Relaxed crystal structures

GdZn2 (Fd-3m), relaxed in r2SCAN:
{"group": "Fd-3m", "origin": 2, "cell": {"a": 7.71}, "sites": [["Gd", "8a", 0.125, 0.125, 0.125], ["Zn", "16d", 0.5, 0.5, 0.5]]}
